Relaxed structures from a DFT study of an adlayer of (CH3)3CN on Si-terminated TaSi2(10-12)

They can include metastable forms and reference structures, such as a clean host or a free molecule. Learned potentials proposed many of the starting structures, and made any amorphous part.

A slab (C20H45N5Si80Ta36), relaxed in rev-vdW-DF2 with the first 60 atoms held:
186
Lattice="14.3049 0 0 -1.4219 14.2341 0 0 0 27.5" pbc="T T F"
Si 10.787 1.638 6
Si 6.519 2.264 6.038
Si -0.297 5.197 6
Si 9.74 5.822 6.038
Si 2.923 8.755 6
Si 12.961 9.381 6.038
Si 6.144 12.314 6
Si 1.877 12.939 6.038
Si 13.721 0.529 6.488
Si 2.636 4.087 6.488
Si 5.857 7.646 6.488
Si 9.078 11.204 6.488
Ta 8.317 0.564 6.88
Si 4.068 1.101 6.86
Ta 11.538 4.123 6.88
Si 7.289 4.66 6.86
Ta 0.454 7.681 6.88
Si 10.509 8.218 6.86
Ta 3.675 11.24 6.88
Si -0.575 11.777 6.86
Ta 0.257 3.004 7.31
Ta 3.478 6.563 7.31
Ta 6.698 10.121 7.31
Ta 9.919 13.68 7.31
Ta 1.67 0.107 7.74
Ta 4.891 3.665 7.74
Ta 8.112 7.224 7.74
Ta 11.332 10.782 7.74
Si 9.069 3.049 7.759
Si 12.289 6.607 7.759
Si 1.205 10.166 7.759
Si 4.426 13.724 7.759
Si 12.182 1.921 8.132
Si 1.098 5.48 8.132
Si 4.319 9.038 8.132
Si 7.539 12.597 8.132
Si 6.761 2.045 8.581
Si 2.493 2.671 8.62
Si 9.981 5.604 8.581
Si 5.714 6.229 8.62
Si 13.202 9.162 8.581
Si 8.935 9.788 8.62
Si 2.118 12.721 8.581
Si 12.156 13.346 8.62
Si 9.695 0.936 9.069
Si 12.915 4.494 9.069
Si 1.831 8.053 9.069
Si 5.052 11.611 9.069
Si 0.042 1.508 9.442
Si 3.263 5.067 9.442
Si 6.483 8.625 9.442
Si 9.704 12.184 9.442
Ta 4.291 0.971 9.461
Ta 7.512 4.53 9.461
Ta 10.733 8.088 9.461
Ta -0.351 11.647 9.461
Ta 10.536 3.411 9.891
Ta -0.548 6.97 9.891
Ta 2.672 10.528 9.891
Ta 5.893 14.087 9.891
Ta 11.941 0.518 10.321
Si 5.033 3.44 10.301
Ta 0.863 4.077 10.294
Si 8.262 6.997 10.298
Ta 4.095 7.639 10.312
Si 11.479 10.553 10.301
Ta 7.312 11.192 10.343
Si 0.406 14.123 10.345
Si 8.166 2.321 10.714
Si 11.409 5.871 10.69
Si 0.299 9.446 10.706
Si 3.52 13.007 10.723
Si 12.415 13.125 11.115
Si 2.721 2.457 11.218
Si 12.803 3.067 11.181
Si 1.69 6.63 11.172
Si 9.198 9.562 11.158
Si 4.926 10.253 11.236
Si 8.138 13.792 11.217
Si 5.931 5.986 11.274
Si 8.883 4.894 11.649
Si 5.665 1.348 11.68
Si 12.124 8.452 11.688
Si 1.02 12.043 11.693
Ta 3.496 4.948 12.006
Ta 6.739 8.494 12.022
Ta 9.962 12.06 12.013
Ta 0.311 1.38 12.092
Si 10.399 1.949 12.128
Si 5.749 12.632 12.147
Si 13.6 5.475 12.176
Si 2.486 9.034 12.16
Ta 6.529 3.744 12.413
Ta 9.768 7.363 12.352
Ta 12.979 10.897 12.358
Ta 3.264 0.256 12.483
Ta 11.122 4.437 12.812
Si 1.122 3.833 12.907
Si 4.262 7.263 12.934
Si 12.354 0.155 12.97
Ta 7.973 0.927 12.983
Ta 0.007 8.021 12.981
Si 7.792 10.692 13.011
Ta 3.302 11.551 12.993
Si 4.179 2.671 13.212
Si 7.511 6.258 13.203
Si 10.485 9.78 13.251
Si -1.063 13.223 13.365
Si 4.829 9.451 13.512
Si 7.916 12.975 13.478
Si 12.654 2.548 13.581
Si 1.711 6.171 13.579
Si 11.969 6.777 13.631
Si 0.945 10.485 13.602
Si 4.152 14.085 13.614
Si 8.752 3.529 13.719
N 1.483 0.32 13.82
N 7.313 4.81 14.255
N 9.007 0.027 14.571
N 13.115 7.603 14.627
N 4.247 10.635 14.61
C 1.462 0.6 15.341
H 2.732 2.377 15.253
H 4.825 5.349 15.287
H 0.982 2.733 15.39
H 13.593 0.885 15.523
H 5.851 6.799 15.489
H 2.089 14.16 15.64
H 11.034 1.493 15.719
C 1.783 2.047 15.704
H 5.811 3.028 15.699
C 6.918 4.906 15.708
H 0.872 12.861 15.704
H 9.819 13.246 15.802
H 12.713 13.435 15.834
C 5.667 5.775 15.854
C 9.368 0.12 16.006
C 0.092 0.268 15.954
H 9.488 2.306 16.007
H 12.21 9.73 16.04
C 1.074 13.908 15.981
H 8.306 6.551 16.079
C 13.095 7.738 16.105
H 3.814 8.371 16.079
H 2.378 9.428 16.116
H 6.123 9.374 16.128
H -0.316 9.731 16.092
C 4.261 10.517 16.083
H 7.506 2.869 16.209
H 6.347 11.136 16.196
H 8.409 12.221 16.19
C 10.097 1.436 16.293
C 6.621 3.516 16.265
H 0.95 7.514 16.314
H 10.925 7.548 16.26
H 4.173 12.681 16.323
H 8.999 4.938 16.379
H 0.044 5.986 16.428
H 11.808 6.001 16.42
C 8.885 13.196 16.384
H 7.349 0.775 16.517
C 8.085 5.546 16.476
C 13.088 9.228 16.476
C 3.405 9.308 16.494
C 5.711 10.31 16.544
H 2.604 11.853 16.451
C 0.028 7.054 16.698
C 11.832 7.075 16.672
C 3.669 11.78 16.703
H 6.205 13.268 16.72
C 8.083 0.025 16.841
H 1.889 2.123 16.797
H 5.379 5.84 16.916
H 0.125 0.473 17.036
H 1.041 13.995 17.079
H 6.32 3.592 17.322
H 10.333 1.515 17.366
H 7.837 5.641 17.544
H 9.141 13.241 17.454
H 3.368 9.214 17.591
H 13.06 9.349 17.57
H 5.769 10.253 17.642
H 0.024 7.139 17.796
H 11.804 7.172 17.768
H 3.767 11.756 17.799
H 8.303 0.179 17.91

A slab (C20H45N5Si80Ta36), relaxed in rev-vdW-DF2 with the first 60 atoms held:
186
Lattice="14.3049 0 0 -1.4219 14.2341 0 0 0 27.5" pbc="T T F"
Si 10.787 1.638 6
Si 6.519 2.264 6.038
Si -0.297 5.197 6
Si 9.74 5.822 6.038
Si 2.923 8.755 6
Si 12.961 9.381 6.038
Si 6.144 12.314 6
Si 1.877 12.939 6.038
Si 13.721 0.529 6.488
Si 2.636 4.087 6.488
Si 5.857 7.646 6.488
Si 9.078 11.204 6.488
Ta 8.317 0.564 6.88
Si 4.068 1.101 6.86
Ta 11.538 4.123 6.88
Si 7.289 4.66 6.86
Ta 0.454 7.681 6.88
Si 10.509 8.218 6.86
Ta 3.675 11.24 6.88
Si -0.575 11.777 6.86
Ta 0.257 3.004 7.31
Ta 3.478 6.563 7.31
Ta 6.698 10.121 7.31
Ta 9.919 13.68 7.31
Ta 1.67 0.107 7.74
Ta 4.891 3.665 7.74
Ta 8.112 7.224 7.74
Ta 11.332 10.782 7.74
Si 9.069 3.049 7.759
Si 12.289 6.607 7.759
Si 1.205 10.166 7.759
Si 4.426 13.724 7.759
Si 12.182 1.921 8.132
Si 1.098 5.48 8.132
Si 4.319 9.038 8.132
Si 7.539 12.597 8.132
Si 6.761 2.045 8.581
Si 2.493 2.671 8.62
Si 9.981 5.604 8.581
Si 5.714 6.229 8.62
Si 13.202 9.162 8.581
Si 8.935 9.788 8.62
Si 2.118 12.721 8.581
Si 12.156 13.346 8.62
Si 9.695 0.936 9.069
Si 12.915 4.494 9.069
Si 1.831 8.053 9.069
Si 5.052 11.611 9.069
Si 0.042 1.508 9.442
Si 3.263 5.067 9.442
Si 6.483 8.625 9.442
Si 9.704 12.184 9.442
Ta 4.291 0.971 9.461
Ta 7.512 4.53 9.461
Ta 10.733 8.088 9.461
Ta -0.351 11.647 9.461
Ta 10.536 3.411 9.891
Ta -0.548 6.97 9.891
Ta 2.672 10.528 9.891
Ta 5.893 14.087 9.891
Ta 11.953 0.527 10.317
Si 5.049 3.443 10.304
Ta 0.854 4.074 10.324
Si 8.261 7.019 10.307
Ta 4.085 7.639 10.3
Si 11.48 10.567 10.289
Ta 7.303 11.189 10.336
Si 0.382 14.129 10.317
Si 8.18 2.308 10.721
Si 11.389 5.885 10.694
Si 0.331 9.429 10.678
Si 3.535 12.982 10.683
Si 2.688 2.457 11.227
Si 12.784 3.064 11.151
Si 5.93 6.036 11.232
Si 1.691 6.637 11.155
Si 9.144 9.572 11.237
Si 4.923 10.189 11.179
Si 8.132 13.747 11.177
Si 12.373 13.138 11.305
Si 12.122 8.488 11.632
Si 1.012 12.014 11.649
Si 5.694 1.334 11.669
Si 8.884 4.912 11.665
Ta 3.511 4.972 12.03
Ta 6.731 8.522 12.044
Ta 9.944 12.076 12.014
Ta 0.268 1.407 12.067
Si 2.521 9.041 12.136
Si 10.301 1.982 12.198
Si 13.519 5.551 12.201
Si 5.684 12.642 12.184
Ta 3.343 0.235 12.352
Ta 6.539 3.814 12.366
Ta 9.8 7.36 12.351
Ta 12.99 10.872 12.392
Ta 0.048 8.096 12.837
Ta 3.241 11.553 12.807
Si 1.154 4.178 12.927
Si 4.368 7.503 12.935
Si 12.168 0.425 12.953
Ta 7.85 0.905 12.994
Ta 11.058 4.536 12.965
Si 7.599 11.23 12.959
Si 4.192 2.675 13.139
Si 7.339 6.221 13.224
Si 10.648 9.774 13.172
Si -0.328 13.334 13.249
Si 12.827 2.774 13.568
Si 2.026 6.635 13.586
Si 12.086 7.051 13.637
Si 4.934 9.846 13.607
Si 8.438 13.622 13.612
Si 8.761 3.321 13.708
Si 0.928 10.573 13.714
Si 4.093 13.868 13.663
N 0.344 2.903 13.934
N 6.772 9.938 13.945
N -0.518 11.825 14.261
N 6.646 0.479 14.654
N 9.892 4.257 14.655
H 8.875 8.601 15.205
H 2.425 1.647 15.281
C 0.624 2.858 15.447
H 2.735 3.403 15.352
H 9.164 10.353 15.379
H 11.226 11.737 15.37
H 11.881 13.379 15.395
H 6.491 7.664 15.502
C 7.062 9.776 15.45
H 0.08 0.776 15.593
H 6.317 2.932 15.624
H 12.658 9.732 15.646
C 2.096 2.593 15.735
H 0.874 5.018 15.695
C 8.537 9.514 15.716
C -0.934 11.799 15.712
H 7.201 11.935 15.748
H 13.491 4.473 15.789
H 4.772 2.112 15.906
H 10.064 6.707 15.92
C 11.965 12.388 15.861
H 13.03 1.869 15.965
C 6.254 8.605 16.022
H 5.167 8.777 15.958
H 5.564 11.268 15.971
C 6.49 0.8 16.092
C 14.117 1.725 16.071
C 0.22 4.208 16.054
C 9.912 4.54 16.111
H 7.897 5.37 16.137
H 11.638 5.889 16.066
C 6.634 11.075 16.14
H 0.188 13.633 16.136
H 8.547 1.473 16.199
C 5.817 2.172 16.242
H 0.032 9.892 16.213
C -0.965 10.36 16.239
H 3.166 13.986 16.335
C 10.593 5.877 16.412
H 1.095 12.133 16.422
H 11.749 3.457 16.514
H 7.977 3.638 16.538
C 0.102 12.602 16.511
H 10.3 2.429 16.555
C 7.875 0.795 16.742
C 8.485 4.601 16.663
H 4.597 12.983 16.69
H 6.896 14.023 16.699
H 2.247 2.532 16.825
C 10.696 3.42 16.817
H 8.696 9.386 16.799
C 4.174 13.992 16.782
H 11.702 12.48 16.926
H 0.037 1.652 17.146
H 6.506 8.486 17.087
H 0.302 4.167 17.151
H 6.812 11.008 17.225
H 5.826 2.504 17.293
H 12.996 10.367 17.285
H 10.593 6.055 17.499
H -0.174 12.643 17.576
H 8.499 4.84 17.738
H 7.82 1.115 17.795
H 10.645 3.542 17.911
H 4.069 14.23 17.852

A slab (C20H45N5Si80Ta36), relaxed in rev-vdW-DF2 with the first 60 atoms held:
186
Lattice="14.3049 0 0 -1.4219 14.2341 0 0 0 27.5" pbc="T T F"
Si 10.787 1.638 6
Si 6.519 2.264 6.038
Si -0.297 5.197 6
Si 9.74 5.822 6.038
Si 2.923 8.755 6
Si 12.961 9.381 6.038
Si 6.144 12.314 6
Si 1.877 12.939 6.038
Si 13.721 0.529 6.488
Si 2.636 4.087 6.488
Si 5.857 7.646 6.488
Si 9.078 11.204 6.488
Ta 8.317 0.564 6.88
Si 4.068 1.101 6.86
Ta 11.538 4.123 6.88
Si 7.289 4.66 6.86
Ta 0.454 7.681 6.88
Si 10.509 8.218 6.86
Ta 3.675 11.24 6.88
Si -0.575 11.777 6.86
Ta 0.257 3.004 7.31
Ta 3.478 6.563 7.31
Ta 6.698 10.121 7.31
Ta 9.919 13.68 7.31
Ta 1.67 0.107 7.74
Ta 4.891 3.665 7.74
Ta 8.112 7.224 7.74
Ta 11.332 10.782 7.74
Si 9.069 3.049 7.759
Si 12.289 6.607 7.759
Si 1.205 10.166 7.759
Si 4.426 13.724 7.759
Si 12.182 1.921 8.132
Si 1.098 5.48 8.132
Si 4.319 9.038 8.132
Si 7.539 12.597 8.132
Si 6.761 2.045 8.581
Si 2.493 2.671 8.62
Si 9.981 5.604 8.581
Si 5.714 6.229 8.62
Si 13.202 9.162 8.581
Si 8.935 9.788 8.62
Si 2.118 12.721 8.581
Si 12.156 13.346 8.62
Si 9.695 0.936 9.069
Si 12.915 4.494 9.069
Si 1.831 8.053 9.069
Si 5.052 11.611 9.069
Si 0.042 1.508 9.442
Si 3.263 5.067 9.442
Si 6.483 8.625 9.442
Si 9.704 12.184 9.442
Ta 4.291 0.971 9.461
Ta 7.512 4.53 9.461
Ta 10.733 8.088 9.461
Ta -0.351 11.647 9.461
Ta 10.536 3.411 9.891
Ta -0.548 6.97 9.891
Ta 2.672 10.528 9.891
Ta 5.893 14.087 9.891
Ta 11.941 0.518 10.321
Si 5.034 3.44 10.301
Ta 0.863 4.077 10.294
Si 8.261 6.997 10.297
Ta 4.094 7.639 10.312
Si 11.48 10.553 10.3
Ta 7.312 11.192 10.342
Si 0.405 14.123 10.346
Si 8.166 2.321 10.714
Si 11.409 5.87 10.689
Si 0.299 9.446 10.707
Si 3.52 13.007 10.724
Si 12.416 13.125 11.117
Si 2.722 2.457 11.218
Si 12.803 3.067 11.18
Si 1.689 6.631 11.175
Si 9.198 9.563 11.158
Si 4.926 10.253 11.235
Si 8.139 13.793 11.216
Si 5.929 5.986 11.274
Si 8.882 4.894 11.648
Si 5.665 1.348 11.68
Si 12.123 8.453 11.687
Si 1.022 12.043 11.691
Ta 3.495 4.948 12.007
Ta 6.74 8.494 12.021
Ta 9.963 12.06 12.013
Ta 0.312 1.381 12.093
Si 10.399 1.948 12.128
Si 5.749 12.632 12.147
Si 13.601 5.475 12.176
Si 2.485 9.036 12.162
Ta 9.767 7.363 12.35
Ta 6.529 3.744 12.413
Ta 12.98 10.898 12.359
Ta 3.265 0.256 12.483
Ta 11.121 4.437 12.812
Si 1.123 3.836 12.908
Si 4.259 7.262 12.933
Si 12.353 0.156 12.97
Ta 7.972 0.927 12.983
Ta 0.004 8.023 12.985
Si 7.793 10.693 13.01
Ta 3.304 11.55 12.996
Si 4.179 2.671 13.214
Si 7.51 6.258 13.2
Si 10.49 9.781 13.251
Si -1.064 13.224 13.367
Si 4.83 9.449 13.508
Si 7.917 12.975 13.477
Si 12.657 2.552 13.581
Si 1.713 6.179 13.585
Si 11.967 6.772 13.625
Si 0.945 10.491 13.601
Si 4.152 14.084 13.615
Si 8.752 3.528 13.72
N 1.486 0.319 13.821
N 7.314 4.813 14.255
N 9.006 0.025 14.572
N 13.104 7.61 14.625
N 4.253 10.632 14.609
C 1.467 0.599 15.342
H 2.744 2.372 15.26
H 4.818 5.306 15.288
H 0.995 2.734 15.387
H 13.599 0.892 15.528
H 5.813 6.778 15.475
H 2.092 14.154 15.641
H 11.059 1.455 15.716
C 1.79 2.046 15.705
H 5.865 3.006 15.713
C 6.922 4.913 15.708
H 0.874 12.858 15.703
H 9.8 13.214 15.808
H 12.713 13.44 15.833
C 5.651 5.754 15.85
C 9.367 0.117 16.007
C 0.097 0.271 15.957
H 9.53 2.301 15.998
C 1.077 13.905 15.982
H 8.275 6.591 16.058
C 13.092 7.677 16.107
H 3.979 8.35 16.106
H 2.481 9.312 16.123
H 6.207 9.465 16.105
C 4.294 10.517 16.082
H 7.563 2.9 16.232
H 10.998 8.285 16.202
H 0.349 9.192 16.206
H 13.003 9.853 16.154
H 6.347 11.236 16.155
H 8.375 12.21 16.199
C 10.12 1.421 16.289
C 6.659 3.521 16.277
H 13.607 5.569 16.32
H 11.25 6.522 16.331
H 0.708 6.666 16.338
H 4.106 12.674 16.326
H 9.001 4.995 16.372
C 8.864 13.179 16.39
H 7.367 0.824 16.521
C 8.075 5.585 16.465
C 3.511 9.264 16.506
C 5.759 10.383 16.521
H 2.577 11.774 16.467
C 11.655 7.506 16.621
C -0.681 9.039 16.561
C -0.334 6.549 16.67
C 3.647 11.75 16.709
H 6.17 13.31 16.713
C 8.079 0.052 16.841
H 1.891 2.123 16.799
H 5.364 5.822 16.911
H 0.131 0.472 17.038
H 1.043 13.99 17.079
H 6.353 3.599 17.332
H 10.356 1.5 17.361
H 7.829 5.686 17.534
H 9.121 13.224 17.46
H 3.476 9.182 17.605
H 5.837 10.338 17.618
H 11.628 7.575 17.72
H -0.682 9.104 17.66
H -0.353 6.558 17.771
H 3.757 11.73 17.805
H 8.302 0.193 17.911

A slab (C20H45N5Si80Ta36), relaxed in rev-vdW-DF2 with the first 60 atoms held:
186
Lattice="14.3049 0 0 -1.4219 14.2341 0 0 0 27.5" pbc="T T F"
Si 10.787 1.638 6
Si 6.519 2.264 6.038
Si -0.297 5.197 6
Si 9.74 5.822 6.038
Si 2.923 8.755 6
Si 12.961 9.381 6.038
Si 6.144 12.314 6
Si 1.877 12.939 6.038
Si 13.721 0.529 6.488
Si 2.636 4.087 6.488
Si 5.857 7.646 6.488
Si 9.078 11.204 6.488
Ta 8.317 0.564 6.88
Si 4.068 1.101 6.86
Ta 11.538 4.123 6.88
Si 7.289 4.66 6.86
Ta 0.454 7.681 6.88
Si 10.509 8.218 6.86
Ta 3.675 11.24 6.88
Si -0.575 11.777 6.86
Ta 0.257 3.004 7.31
Ta 3.478 6.563 7.31
Ta 6.698 10.121 7.31
Ta 9.919 13.68 7.31
Ta 1.67 0.107 7.74
Ta 4.891 3.665 7.74
Ta 8.112 7.224 7.74
Ta 11.332 10.782 7.74
Si 9.069 3.049 7.759
Si 12.289 6.607 7.759
Si 1.205 10.166 7.759
Si 4.426 13.724 7.759
Si 12.182 1.921 8.132
Si 1.098 5.48 8.132
Si 4.319 9.038 8.132
Si 7.539 12.597 8.132
Si 6.761 2.045 8.581
Si 2.493 2.671 8.62
Si 9.981 5.604 8.581
Si 5.714 6.229 8.62
Si 13.202 9.162 8.581
Si 8.935 9.788 8.62
Si 2.118 12.721 8.581
Si 12.156 13.346 8.62
Si 9.695 0.936 9.069
Si 12.915 4.494 9.069
Si 1.831 8.053 9.069
Si 5.052 11.611 9.069
Si 0.042 1.508 9.442
Si 3.263 5.067 9.442
Si 6.483 8.625 9.442
Si 9.704 12.184 9.442
Ta 4.291 0.971 9.461
Ta 7.512 4.53 9.461
Ta 10.733 8.088 9.461
Ta -0.351 11.647 9.461
Ta 10.536 3.411 9.891
Ta -0.548 6.97 9.891
Ta 2.672 10.528 9.891
Ta 5.893 14.087 9.891
Ta 11.946 0.526 10.316
Si 5.051 3.44 10.302
Ta 0.857 4.064 10.322
Si 8.256 7.012 10.305
Ta 4.087 7.632 10.302
Si 11.506 10.568 10.315
Ta 7.305 11.187 10.334
Si 0.376 14.132 10.31
Si 8.18 2.308 10.72
Si 11.382 5.881 10.688
Si 0.318 9.436 10.714
Si 3.533 12.992 10.675
Si 12.777 3.058 11.143
Si 2.697 2.447 11.219
Si 5.93 6.032 11.23
Si 1.692 6.629 11.165
Si 9.134 9.564 11.217
Si 4.925 10.185 11.173
Si 12.383 13.137 11.236
Si 8.137 13.747 11.181
Si 12.101 8.473 11.648
Si 5.685 1.331 11.673
Si 8.882 4.906 11.674
Si 0.978 12.054 11.679
Ta 0.272 1.401 12.034
Ta 3.511 4.967 12.034
Ta 6.724 8.517 12.041
Ta 9.956 12.072 12.024
Si 2.491 9.036 12.117
Si 10.307 1.96 12.186
Si 13.561 5.524 12.187
Si 5.699 12.649 12.184
Ta 3.316 0.229 12.377
Ta 6.535 3.808 12.367
Ta 9.783 7.349 12.352
Ta 12.978 10.897 12.479
Ta 3.275 11.584 12.792
Si 1.162 4.109 12.929
Ta 0.004 8.067 12.878
Si 12.205 0.381 12.95
Ta 7.854 0.903 12.987
Ta 11.066 4.505 12.959
Si 4.339 7.503 12.954
Si 7.603 11.221 12.952
Si 4.182 2.679 13.147
Si 10.601 9.775 13.15
Si 7.335 6.218 13.223
Si -0.501 13.361 13.244
Si 12.824 2.725 13.554
Si 1.951 6.526 13.595
Si 12.053 6.916 13.585
Si 4.946 9.842 13.597
Si 1.149 10.536 13.606
Si 8.434 13.611 13.615
Si 4.095 13.902 13.648
Si 8.758 3.311 13.703
N 0.344 2.825 13.925
N 6.776 9.931 13.944
N -0.305 9.801 14.257
N 6.652 0.486 14.652
N 9.901 4.221 14.654
H 8.926 8.676 15.216
H 2.385 1.44 15.252
C 0.616 2.697 15.435
H 2.738 3.188 15.354
C 7.064 9.777 15.45
H 9.142 10.439 15.393
H 0.015 0.601 15.536
H 6.578 7.645 15.499
H 6.302 2.932 15.632
C 2.078 2.386 15.721
H 12.073 8.466 15.705
C 8.547 9.573 15.725
H 11.626 10.195 15.71
H 7.102 11.943 15.736
H 13.534 4.348 15.825
H 0.938 4.832 15.77
C -0.534 9.835 15.763
H -0.939 11.978 15.849
H 12.995 1.734 15.922
H 4.769 2.091 15.919
H 10.079 6.684 15.893
H 5.206 8.705 15.935
C 14.078 1.558 16.023
C 6.299 8.576 16.015
H 5.504 11.198 15.99
C 6.504 0.801 16.091
C 0.249 4.035 16.093
C 9.925 4.519 16.108
H 7.914 5.357 16.127
H 11.653 5.864 16.056
H 0.229 7.815 16.067
C 12.335 9.454 16.11
C 6.584 11.058 16.142
H 0.774 11.559 16.107
H 8.552 1.499 16.178
C 5.815 2.164 16.25
H 1.478 9.084 16.162
C -0.263 11.242 16.309
H 3.199 13.955 16.346
C 10.605 5.859 16.397
C 0.433 8.839 16.415
H 11.759 3.429 16.507
H 7.985 3.627 16.538
H 10.303 2.414 16.581
C 7.895 0.814 16.73
C 8.497 4.588 16.659
H 4.65 12.978 16.692
H 6.928 14.048 16.685
H 2.223 2.303 16.81
C 10.709 3.405 16.823
H 8.704 9.453 16.809
C 4.21 13.98 16.787
H -0.006 1.467 17.097
H 6.541 8.468 17.083
H 0.314 3.95 17.189
H 12.219 9.42 17.205
H 6.783 11.005 17.223
H 5.824 2.492 17.302
H -0.418 11.253 17.399
H 10.6 6.049 17.482
H 0.326 8.868 17.51
H 8.511 4.834 17.732
H 7.846 1.136 17.782
H 10.672 3.545 17.916
H 4.107 14.216 17.858

A slab (C24H54N6Si80Ta36), relaxed in rev-vdW-DF2 with the first 60 atoms held:
200
Lattice="14.3049 0 0 -1.4219 14.2341 0 0 0 27.5" pbc="T T F"
Si 10.787 1.638 6
Si 6.519 2.264 6.038
Si -0.297 5.197 6
Si 9.74 5.822 6.038
Si 2.923 8.755 6
Si 12.961 9.381 6.038
Si 6.144 12.314 6
Si 1.877 12.939 6.038
Si 13.721 0.529 6.488
Si 2.636 4.087 6.488
Si 5.857 7.646 6.488
Si 9.078 11.204 6.488
Ta 8.317 0.564 6.88
Si 4.068 1.101 6.86
Ta 11.538 4.123 6.88
Si 7.289 4.66 6.86
Ta 0.454 7.681 6.88
Si 10.509 8.218 6.86
Ta 3.675 11.24 6.88
Si -0.575 11.777 6.86
Ta 0.257 3.004 7.31
Ta 3.478 6.563 7.31
Ta 6.698 10.121 7.31
Ta 9.919 13.68 7.31
Ta 1.67 0.107 7.74
Ta 4.891 3.665 7.74
Ta 8.112 7.224 7.74
Ta 11.332 10.782 7.74
Si 9.069 3.049 7.759
Si 12.289 6.607 7.759
Si 1.205 10.166 7.759
Si 4.426 13.724 7.759
Si 12.182 1.921 8.132
Si 1.098 5.48 8.132
Si 4.319 9.038 8.132
Si 7.539 12.597 8.132
Si 6.761 2.045 8.581
Si 2.493 2.671 8.62
Si 9.981 5.604 8.581
Si 5.714 6.229 8.62
Si 13.202 9.162 8.581
Si 8.935 9.788 8.62
Si 2.118 12.721 8.581
Si 12.156 13.346 8.62
Si 9.695 0.936 9.069
Si 12.915 4.494 9.069
Si 1.831 8.053 9.069
Si 5.052 11.611 9.069
Si 0.042 1.508 9.442
Si 3.263 5.067 9.442
Si 6.483 8.625 9.442
Si 9.704 12.184 9.442
Ta 4.291 0.971 9.461
Ta 7.512 4.53 9.461
Ta 10.733 8.088 9.461
Ta -0.351 11.647 9.461
Ta 10.536 3.411 9.891
Ta -0.548 6.97 9.891
Ta 2.672 10.528 9.891
Ta 5.893 14.087 9.891
Ta 11.947 0.531 10.304
Si 5.033 3.449 10.313
Ta 0.862 4.065 10.341
Si 8.252 7.007 10.309
Ta 4.08 7.621 10.34
Si 11.51 10.568 10.305
Ta 7.299 11.186 10.335
Si 0.384 14.135 10.307
Si 8.176 2.306 10.715
Si 11.389 5.885 10.688
Si 0.306 9.432 10.711
Si 3.54 12.988 10.674
Si 12.777 3.064 11.136
Si 8.142 13.746 11.148
Si 2.706 2.459 11.238
Si 5.927 6.029 11.24
Si 1.685 6.633 11.203
Si 9.144 9.57 11.197
Si 4.924 10.207 11.202
Si 12.386 13.136 11.209
Si 8.921 4.884 11.637
Si 5.69 1.338 11.67
Si 12.094 8.482 11.655
Si 0.982 12.052 11.677
Ta 0.262 1.385 12.023
Ta 6.739 8.534 12.05
Ta 9.971 12.083 12.01
Ta 3.502 4.963 12.071
Si 2.449 9.081 12.144
Si 10.307 1.96 12.176
Si 13.537 5.51 12.172
Si 5.704 12.655 12.16
Ta 9.791 7.355 12.341
Ta 3.324 0.227 12.371
Ta 6.561 3.799 12.356
Ta 12.981 10.902 12.461
Ta 3.274 11.614 12.816
Si 12.214 0.362 12.93
Ta -0.016 8.093 12.901
Si 7.668 11.265 12.929
Ta 7.864 0.896 12.977
Si 1.125 4.079 12.983
Ta 11.067 4.5 12.962
Si 4.373 7.733 12.957
Si 7.462 6.218 13.143
Si 4.206 2.661 13.173
Si 10.562 9.798 13.153
Si -0.508 13.36 13.218
Si 12.777 2.685 13.53
Si 12.057 6.909 13.595
Si 8.475 13.673 13.559
Si 4.108 13.912 13.645
Si 8.763 3.304 13.703
Si 1.752 6.38 13.658
Si 5.068 10.007 13.652
Si 1.13 10.562 13.659
N 0.281 2.75 13.931
N 3.599 6.423 13.957
N 6.877 10.075 14.033
N -0.368 9.867 14.268
N 6.687 0.454 14.655
N 9.92 4.189 14.663
H 2.655 2.727 15.238
H 5.946 5.474 15.209
H 5.92 7.249 15.193
H 9.176 8.919 15.225
H 2.104 1.052 15.313
H 14.09 0.428 15.426
C 0.495 2.5 15.432
C 3.969 6.307 15.447
H 7.794 7.847 15.443
H 8.975 11.39 15.446
H 4.035 4.152 15.507
C 7.296 9.98 15.525
H 11.463 10.254 15.612
C 1.926 2.062 15.711
C 5.472 6.361 15.651
H 3.418 8.415 15.713
H 11.961 8.538 15.671
H 6.143 2.79 15.8
H 0.649 4.67 15.752
C 8.229 8.798 15.772
C -0.688 9.957 15.756
H -1.17 12.088 15.77
H 7.383 12.148 15.768
H 12.82 1.606 15.871
H 2.436 4.836 15.915
H 10.223 6.634 15.929
C 13.894 1.374 15.954
H 4.704 1.778 16.049
H 13.354 4.008 16.029
C 3.516 4.974 16.016
C 8.01 11.263 15.96
C 6.575 0.676 16.112
H 8.5 1.635 16.145
C 9.935 4.479 16.117
H 8.027 5.505 16.123
H 11.742 5.716 16.087
H 0.134 7.987 16.133
C 12.179 9.546 16.055
H 0.549 11.737 16.082
C 0.119 3.799 16.161
C 3.272 7.44 16.206
H 5.469 8.942 16.167
H 2.192 7.252 16.259
H 1.306 9.326 16.328
H 5.386 10.714 16.312
C -0.482 11.388 16.266
C 5.742 1.94 16.373
H 7.894 3.758 16.436
C 10.695 5.773 16.425
C 6.048 9.841 16.406
H 3.441 13.576 16.387
C 0.263 9.019 16.497
H 10.202 2.351 16.578
H 11.694 3.302 16.608
C 8.501 4.653 16.63
H 5.027 12.789 16.591
H 7.143 14.155 16.582
C 7.976 0.843 16.694
H 5.697 6.373 16.73
H 2.11 2.051 16.798
H 8.453 8.73 16.849
C 4.461 13.713 16.78
C 10.627 3.322 16.857
H 14.116 1.223 17.023
H 8.209 11.215 17.042
H 3.763 4.929 17.089
H 12.023 9.54 17.146
H 0.334 3.722 17.238
H 3.657 7.505 17.236
H 5.741 2.199 17.445
H -0.667 11.422 17.351
H 10.696 5.951 17.513
H 6.359 9.76 17.46
H 0.066 9.043 17.58
H 8.498 4.843 17.715
H 7.936 1.114 17.761
H 10.532 3.448 17.948
H 4.393 13.866 17.869
